Relaxed structures: Sn(100) on Al-ended Ti2AlN(0001) (211 MAX structure)

The metal film is strained to fit the substrate, and the learned potential PET-MAD placed it. DFT then relaxed the substrate's upper half and the film's two nearest planes, with the rest of the film rigid.

The strained film alone (40 Sn atoms), relaxed in r2SCAN+rVV10:
40
Lattice="-2.9709 5.1458 0 -13.3692 -7.7187 0 0 0 33.781" pbc="T T F"
Sn -12.638 -7.046 19.64
Sn -9.998 -5.519 19.643
Sn -8.92 -1.468 19.648
Sn -6.225 0.084 19.645
Sn -14.268 -4.559 19.665
Sn -7.285 -3.955 19.658
Sn -11.575 -2.999 19.691
Sn -4.617 -2.417 19.69
Sn -1.938 -0.871 19.672
Sn -3.562 1.623 19.658
Sn -11.248 -6.246 22.347
Sn -8.587 -4.71 22.316
Sn -7.655 -0.742 22.331
Sn -0.548 -0.069 22.345
Sn -12.997 -3.826 22.357
Sn -5.913 -3.166 22.381
Sn -10.316 -2.278 22.402
Sn -3.239 -1.621 22.352
Sn -4.98 0.804 22.354
Sn -2.312 2.343 22.374
Sn -13.047 -7.284 25.311
Sn -10.373 -5.74 25.311
Sn -13.864 -4.325 25.311
Sn -7.7 -4.197 25.311
Sn -11.19 -2.781 25.311
Sn -5.026 -2.653 25.311
Sn -8.517 -1.238 25.311
Sn -2.352 -1.109 25.311
Sn -5.843 0.306 25.311
Sn -3.169 1.85 25.311
Sn -11.042 -6.126 28.244
Sn -8.368 -4.582 28.244
Sn -13.196 -3.939 28.244
Sn -5.694 -3.039 28.244
Sn -10.522 -2.395 28.244
Sn -3.02 -1.495 28.244
Sn -7.848 -0.852 28.244
Sn -0.346 0.049 28.244
Sn -5.174 0.692 28.244
Sn -2.501 2.236 28.244

The substrate's slab alone (24 Al, 24 N and 48 Ti atoms), relaxed in r2SCAN+rVV10:
96
Lattice="-2.9709 5.1458 0 -13.3692 -7.7187 0 0 0 33.781" pbc="T T F"
Ti -13.371 -6.002 5.5
Ti -10.4 -6.002 5.5
Ti -14.857 -3.429 5.5
Ti -11.886 -3.429 5.5
Ti -8.915 -3.429 5.5
Ti -5.944 -3.429 5.5
Ti -10.4 -0.856 5.5
Ti -7.429 -0.856 5.5
Ti -4.458 -0.856 5.5
Ti -1.487 -0.856 5.5
Ti -5.944 1.717 5.5
Ti -2.973 1.717 5.5
N -11.886 -5.144 6.629
N -8.915 -5.144 6.629
N -13.371 -2.571 6.629
N -10.4 -2.571 6.629
N -7.429 -2.571 6.629
N -4.459 -2.571 6.629
N -8.915 0.002 6.629
N -5.944 0.002 6.629
N -2.973 0.002 6.629
N -0.002 0.002 6.629
N -4.459 2.575 6.629
N -1.488 2.575 6.629
Ti -11.886 -6.86 7.791
Ti -13.371 -4.287 7.791
Ti -10.4 -4.287 7.791
Ti -7.429 -4.287 7.791
Ti -11.886 -1.714 7.791
Ti -8.915 -1.714 7.791
Ti -5.944 -1.714 7.791
Ti -2.973 -1.714 7.791
Ti -7.429 0.859 7.791
Ti -4.458 0.859 7.791
Ti -1.487 0.859 7.791
Ti -2.973 3.432 7.791
Al -13.369 -6.003 10.035
Al -10.398 -6.003 10.035
Al -14.855 -3.431 10.035
Al -11.884 -3.431 10.035
Al -8.913 -3.431 10.035
Al -5.942 -3.431 10.035
Al -10.398 -0.858 10.035
Al -7.427 -0.858 10.035
Al -4.456 -0.858 10.035
Al -1.485 -0.858 10.035
Al -5.942 1.715 10.035
Al -2.971 1.715 10.035
Ti -11.884 -6.861 12.27
Ti -13.369 -4.288 12.27
Ti -10.398 -4.288 12.27
Ti -7.427 -4.288 12.27
Ti -11.884 -1.715 12.27
Ti -8.913 -1.715 12.27
Ti -5.942 -1.715 12.27
Ti -2.971 -1.715 12.27
Ti -7.427 0.858 12.27
Ti -4.456 0.858 12.27
Ti -1.486 0.858 12.27
Ti -2.971 3.43 12.27
N -11.884 -5.146 13.432
N -8.913 -5.145 13.432
N -13.369 -2.573 13.432
N -10.398 -2.573 13.432
N -7.427 -2.573 13.432
N -4.456 -2.573 13.432
N -8.913 0 13.432
N -5.942 0 13.432
N -2.971 0 13.432
N 0 0 13.432
N -4.456 2.573 13.432
N -1.485 2.573 13.432
Ti -13.369 -6.003 14.613
Ti -10.398 -6.003 14.613
Ti -14.855 -3.43 14.613
Ti -11.884 -3.43 14.613
Ti -8.913 -3.43 14.613
Ti -5.942 -3.43 14.613
Ti -10.398 -0.858 14.613
Ti -7.427 -0.858 14.613
Ti -4.456 -0.858 14.613
Ti -1.485 -0.858 14.613
Ti -5.942 1.715 14.613
Ti -2.971 1.715 14.613
Al -11.884 -6.861 16.838
Al -13.369 -4.288 16.838
Al -10.398 -4.288 16.838
Al -7.427 -4.288 16.838
Al -11.884 -1.715 16.838
Al -8.913 -1.715 16.838
Al -5.942 -1.715 16.838
Al -2.971 -1.715 16.838
Al -7.427 0.858 16.838
Al -4.456 0.858 16.838
Al -1.485 0.858 16.838
Al -2.971 3.431 16.838

The strained film alone (40 Sn atoms), relaxed in r2SCAN+rVV10:
40
Lattice="-2.9709 5.1458 0 -13.3692 -7.7187 0 0 0 33.781" pbc="T T F"
Sn -12.661 -7.033 19.285
Sn -9.987 -5.489 19.285
Sn -14.237 -4.512 19.282
Sn -7.313 -3.945 19.285
Sn -11.563 -2.968 19.282
Sn -4.64 -2.402 19.285
Sn -8.889 -1.424 19.282
Sn -1.966 -0.858 19.285
Sn -6.215 0.119 19.282
Sn -3.541 1.663 19.282
Sn -11.229 -6.202 22.005
Sn -8.555 -4.658 22.005
Sn -13.012 -3.8 22.004
Sn -5.881 -3.114 22.005
Sn -10.338 -2.257 22.004
Sn -3.207 -1.571 22.005
Sn -7.664 -0.713 22.004
Sn -0.533 -0.027 22.005
Sn -4.99 0.831 22.004
Sn -2.317 2.374 22.004
Sn -13.043 -7.25 24.986
Sn -10.37 -5.706 24.986
Sn -13.86 -4.291 24.986
Sn -7.696 -4.162 24.986
Sn -11.187 -2.747 24.986
Sn -5.022 -2.618 24.986
Sn -8.513 -1.203 24.986
Sn -2.348 -1.075 24.986
Sn -5.839 0.34 24.986
Sn -3.165 1.884 24.986
Sn -11.038 -6.092 27.919
Sn -8.364 -4.548 27.919
Sn -13.192 -3.905 27.919
Sn -5.69 -3.004 27.919
Sn -10.518 -2.361 27.919
Sn -3.017 -1.46 27.919
Sn -7.844 -0.817 27.919
Sn -0.343 0.083 27.919
Sn -5.17 0.726 27.919
Sn -2.497 2.27 27.919
